Relaxed point defects in Th2Fe2Ge2N (C2/m)

Each is one defect in a periodic cell, named by the atoms that it adds and removes. Nearby atoms may have rearranged, and its site needn't be the most stable one. Unless it was free, the lattice is the bulk crystal's, which may come from another functional.

One N vacancy (Fe16Ge16N7Th16, net moment 41.7 μB), relaxed in r2SCAN:
55
Lattice="4.2446 -7.6959 -5.8328 11.0639 0 0.081 -22.1278 -15.3917 -0.162" pbc="T T T"
Fe -10.394 -21.157 -5.503
Fe -4.863 -19.232 -5.456
Fe -10.398 -17.295 -5.508
Fe -4.852 -15.392 -5.463
Fe 0.666 -13.488 -5.427
Fe 6.201 -11.551 -5.375
Fe 0.67 -9.627 -5.422
Fe 6.227 -7.696 -5.407
Th -12.863 -19.236 -4.314
Th -7.323 -17.306 -4.267
Th -7.323 -13.477 -4.267
Th -1.775 -15.392 -4.215
Th -1.799 -11.547 -4.233
Th 3.738 -9.681 -4.171
Th 9.288 -7.696 -4.156
Th 3.738 -5.711 -4.171
Ge -9.837 -19.232 -4.054
Ge -4.294 -17.314 -3.99
Ge -9.826 -15.392 -4.02
Ge -4.294 -13.47 -3.99
Ge 1.227 -11.552 -3.973
Ge 1.264 -7.696 -3.968
Ge 6.752 -9.613 -3.933
Ge 6.752 -5.778 -3.933
Ge -13.571 -17.309 -1.981
Ge -13.571 -13.474 -1.981
Ge -8.083 -15.392 -1.945
Ge -8.047 -11.536 -1.941
Ge -2.525 -9.618 -1.924
Ge 3.007 -7.696 -1.894
Ge -2.525 -5.774 -1.924
Ge 3.017 -3.856 -1.86
Th -16.108 -15.392 -1.757
Th -10.557 -17.377 -1.743
Th -10.557 -13.407 -1.743
Th -5.02 -11.54 -1.681
Th -5.044 -7.696 -1.699
Th 0.503 -9.61 -1.646
Th 0.503 -5.781 -1.646
Th 6.044 -3.851 -1.6
Fe -13.046 -15.392 -0.507
Fe -7.489 -13.461 -0.492
Fe -13.021 -11.537 -0.539
Fe -7.485 -9.599 -0.487
Fe -1.968 -7.696 -0.451
Fe -1.957 -3.855 -0.458
Fe 3.579 -5.792 -0.406
Fe 3.575 -1.931 -0.411
N -16.596 -13.462 -0.121
N -11.064 -11.525 -0.081
N -11.064 -7.696 -0.081
N -5.532 -9.613 -0.04
N -5.532 -5.779 -0.04
N 0 -3.867 0
N 5.532 -1.93 0.04
